Relaxed structures from a DFT study of these cases:
- a 2-atom Co cluster on bare β-Si3N4(0001)
- a single Co adatom on bare β-Si3N4(0001)
- a 3-atom Co cluster on bare β-Si3N4(0001)
- a 4-atom Co cluster on bare β-Si3N4(0001)
- a 5-atom Co cluster on bare β-Si3N4(0001)
- a 6-atom Co cluster on bare β-Si3N4(0001)

They can include metastable forms and reference structures, such as a clean host or a free molecule. Learned potentials proposed many of the starting structures, and made any amorphous part.

A slab (Co6H18N60Si45, net moment 12 μB), relaxed in rev-vdW-DF2 with the first 60 atoms held:
129
Lattice="13.1581 0 0 -6.5791 11.3953 0 0 0 25.8" pbc="T T F"
H 10.907 0.976 2
H 6.859 1.36 2
H 1.971 1.461 2
H 4.328 4.775 2
H 0.28 5.159 2
H 8.55 5.26 2
H -2.251 8.573 2
H 6.859 8.957 2
H 1.971 9.058 2
H 4.547 1.866 2.36
H -0.658 2.726 2.36
H 9.269 3.005 2.36
H -2.032 5.664 2.36
H 5.922 6.525 2.36
H 2.69 6.803 2.36
H 4.547 9.463 2.36
H -0.657 10.323 2.36
H -3.889 10.601 2.36
N 8.772 0 3.197
Si 10.487 0.212 3.197
Si 7.731 1.379 3.197
Si 1.52 2.207 3.197
N -0.204 2.392 3.197
N 4.609 2.426 3.197
N 8.752 2.779 3.197
N 2.193 3.798 3.197
Si 3.908 4.011 3.197
Si 1.152 5.177 3.197
Si 8.099 6.006 3.197
N -1.97 6.225 3.197
N 6.376 6.19 3.197
N 2.173 6.577 3.197
N -4.386 7.597 3.197
Si -2.672 7.809 3.197
Si 7.731 8.975 3.197
Si 1.52 9.804 3.197
N -0.204 9.989 3.197
N 4.609 10.023 3.197
N -4.406 10.375 3.197
N 4.386 0 4.649
N 10.985 1.02 4.649
N 1.97 1.372 4.649
N 6.782 1.406 4.649
Si 5.059 1.591 4.649
Si -1.152 2.42 4.649
Si 9.251 3.586 4.649
N -2.193 3.798 4.649
N 4.406 4.818 4.649
N 0.203 5.205 4.649
N 8.549 5.171 4.649
Si -1.52 5.39 4.649
Si 5.427 6.218 4.649
Si 2.672 7.384 4.649
N 4.386 7.597 4.649
N -2.173 8.617 4.649
N 1.97 8.969 4.649
N 6.782 9.003 4.649
Si 5.059 9.188 4.649
Si -1.152 10.017 4.649
Si -3.908 11.183 4.649
Si 10.477 0.171 6.077
Si 7.737 1.399 6.12
Si 1.542 2.225 6.091
N -0.182 2.393 6.085
N 4.602 2.405 6.111
N 8.788 2.776 6.09
Si 3.939 4.012 6.134
Si 1.174 5.223 6.092
Si 8.062 5.99 6.117
N -1.932 6.208 6.139
N 6.346 6.206 6.116
N 2.173 6.633 6.139
Si -2.66 7.792 6.093
Si 7.724 8.99 6.1
Si 1.484 9.794 6.095
N -0.246 9.964 6.129
N 4.633 10.007 6.109
N -4.428 10.414 6.128
N 2.162 11.387 6.136
N 2.204 3.827 6.157
N 8.777 7.585 6.163
N 10.934 1.039 7.464
Si -1.137 2.345 7.528
N 1.963 1.441 7.607
Si 5.058 1.57 7.603
N 6.831 1.571 7.612
Si 9.297 3.565 7.554
N -2.135 3.791 7.627
N 4.426 4.809 7.602
N 8.486 5.101 7.554
N 0.247 5.172 7.592
Si -1.47 5.397 7.641
Si 5.402 6.283 7.616
N -2.212 8.588 7.589
N 6.777 8.912 7.568
N 2.004 9.042 7.577
N -2.208 11.388 7.613
Si 2.67 7.438 7.679
N 4.385 7.657 7.669
Si 5.041 9.282 7.697
Si -1.155 10.003 7.672
Si -3.938 11.197 7.667
Co 6.44 3.879 8.363
Si 7.915 9.025 8.827
Si 1.387 10.037 8.834
Si 1.307 2.379 8.886
Si 1.41 5.254 8.855
Si -2.795 7.624 8.859
Si 10.522 0.277 9.017
N 4.696 2.479 8.997
N 9.045 2.673 9.02
N 6.401 5.998 8.992
N -0.338 2.396 9.092
N -2.049 6.152 9.093
N 2.232 6.617 9.094
N -0.221 10.03 9.066
N 4.635 10.163 9.056
N -4.39 10.378 9.072
Si 7.719 1.507 9.225
Si 8.112 5.791 9.212
N 8.768 0.057 9.311
N 2.176 3.793 9.345
Si 4.036 4.053 9.263
N 8.712 7.566 9.303
Co 10.904 2.702 9.671
Co 8.055 3.743 10.308
Co 10.049 5.011 10.299
Co 6.014 2.537 10.419
Co 5.839 4.884 10.469
